Relaxed structures from a DFT study of NH adsorbed on Rh(111)

They can include metastable forms and reference structures, such as a clean host or a free molecule. Learned potentials proposed many of the starting structures, and made any amorphous part.

A slab (HNRh64), relaxed in rev-vdW-DF2 with the first 32 atoms held:
66
Lattice="10.7803 0 0 -5.3901 9.336 0 0 0 22.5" pbc="T T F"
Rh 0 1.556 6
Rh 2.695 1.556 6
Rh 5.39 1.556 6
Rh 8.085 1.556 6
Rh -1.347 3.89 6
Rh 1.347 3.89 6
Rh 4.043 3.89 6
Rh 6.738 3.89 6
Rh -2.695 6.224 6
Rh 0 6.224 6
Rh 2.695 6.224 6
Rh 5.39 6.224 6
Rh -4.043 8.558 6
Rh -1.348 8.558 6
Rh 1.348 8.558 6
Rh 4.043 8.558 6
Rh 1.347 0.778 8.2
Rh 4.043 0.778 8.2
Rh 6.738 0.778 8.2
Rh 9.433 0.778 8.2
Rh 0 3.112 8.2
Rh 2.695 3.112 8.2
Rh 5.39 3.112 8.2
Rh 8.085 3.112 8.2
Rh -1.347 5.446 8.2
Rh 1.347 5.446 8.2
Rh 4.043 5.446 8.2
Rh 6.738 5.446 8.2
Rh -2.695 7.78 8.2
Rh 0 7.78 8.2
Rh 2.695 7.78 8.2
Rh 5.39 7.78 8.2
Rh 6.733 2.337 10.348
Rh 2.693 0.003 10.363
Rh 5.395 0.009 10.376
Rh 8.077 0.009 10.368
Rh 10.775 0.003 10.361
Rh 1.344 2.335 10.37
Rh 4.05 2.337 10.371
Rh 9.42 2.337 10.368
Rh -0.007 4.669 10.357
Rh 2.697 4.667 10.357
Rh 5.391 4.66 10.371
Rh 8.08 4.659 10.376
Rh -1.355 7.006 10.365
Rh 1.343 7.007 10.357
Rh 4.04 7.005 10.37
Rh 6.734 7.002 10.363
Rh -0.007 1.558 12.537
Rh 2.691 1.554 12.535
Rh -1.314 3.914 12.525
Rh 1.339 3.893 12.528
Rh 3.99 3.92 12.525
Rh -2.707 6.229 12.535
Rh -0.007 6.228 12.525
Rh 2.688 6.23 12.528
Rh 5.389 6.228 12.535
Rh 1.343 8.517 12.525
Rh -4.05 8.562 12.53
Rh -1.358 8.566 12.535
Rh 4.037 8.563 12.537
Rh 5.342 1.539 12.627
Rh 8.126 1.532 12.624
Rh 6.729 3.94 12.627
N 6.739 2.333 13.769
H 6.74 2.333 14.798

A slab (HNRh64), relaxed in rev-vdW-DF2 with the first 32 atoms held:
66
Lattice="10.7803 0 0 -5.3901 9.336 0 0 0 22.5" pbc="T T F"
Rh 0 1.556 6
Rh 2.695 1.556 6
Rh 5.39 1.556 6
Rh 8.085 1.556 6
Rh -1.347 3.89 6
Rh 1.347 3.89 6
Rh 4.043 3.89 6
Rh 6.738 3.89 6
Rh -2.695 6.224 6
Rh 0 6.224 6
Rh 2.695 6.224 6
Rh 5.39 6.224 6
Rh -4.043 8.558 6
Rh -1.348 8.558 6
Rh 1.348 8.558 6
Rh 4.043 8.558 6
Rh 1.347 0.778 8.2
Rh 4.043 0.778 8.2
Rh 6.738 0.778 8.2
Rh 9.433 0.778 8.2
Rh 0 3.112 8.2
Rh 2.695 3.112 8.2
Rh 5.39 3.112 8.2
Rh 8.085 3.112 8.2
Rh -1.347 5.446 8.2
Rh 1.347 5.446 8.2
Rh 4.043 5.446 8.2
Rh 6.738 5.446 8.2
Rh -2.695 7.78 8.2
Rh 0 7.78 8.2
Rh 2.695 7.78 8.2
Rh 5.39 7.78 8.2
Rh 0 0 10.369
Rh 5.381 -0.001 10.373
Rh 8.081 0.005 10.368
Rh 1.345 2.334 10.364
Rh 4.038 2.333 10.366
Rh 6.736 2.335 10.365
Rh 9.426 2.335 10.368
Rh -2.699 4.676 10.373
Rh -0.008 4.672 10.365
Rh 2.689 4.671 10.361
Rh 5.389 4.673 10.366
Rh -4.042 7.007 10.367
Rh -1.355 7.006 10.365
Rh 1.34 7.007 10.365
Rh 4.042 7.004 10.364
Rh -2.7 9.333 10.367
Rh -0.002 1.553 12.531
Rh 2.685 1.612 12.534
Rh 5.378 1.55 12.528
Rh 8.079 1.56 12.534
Rh -1.359 3.903 12.531
Rh 1.338 3.891 12.528
Rh 4.045 3.889 12.529
Rh 6.736 3.903 12.528
Rh 0.042 6.2 12.536
Rh 2.689 6.232 12.528
Rh 5.336 6.205 12.534
Rh 1.33 8.562 12.531
Rh 4.045 8.561 12.531
Rh -2.695 6.2 12.633
Rh -4.082 8.58 12.639
Rh -1.327 8.57 12.632
N -2.712 7.79 13.811
H -2.713 7.791 14.838
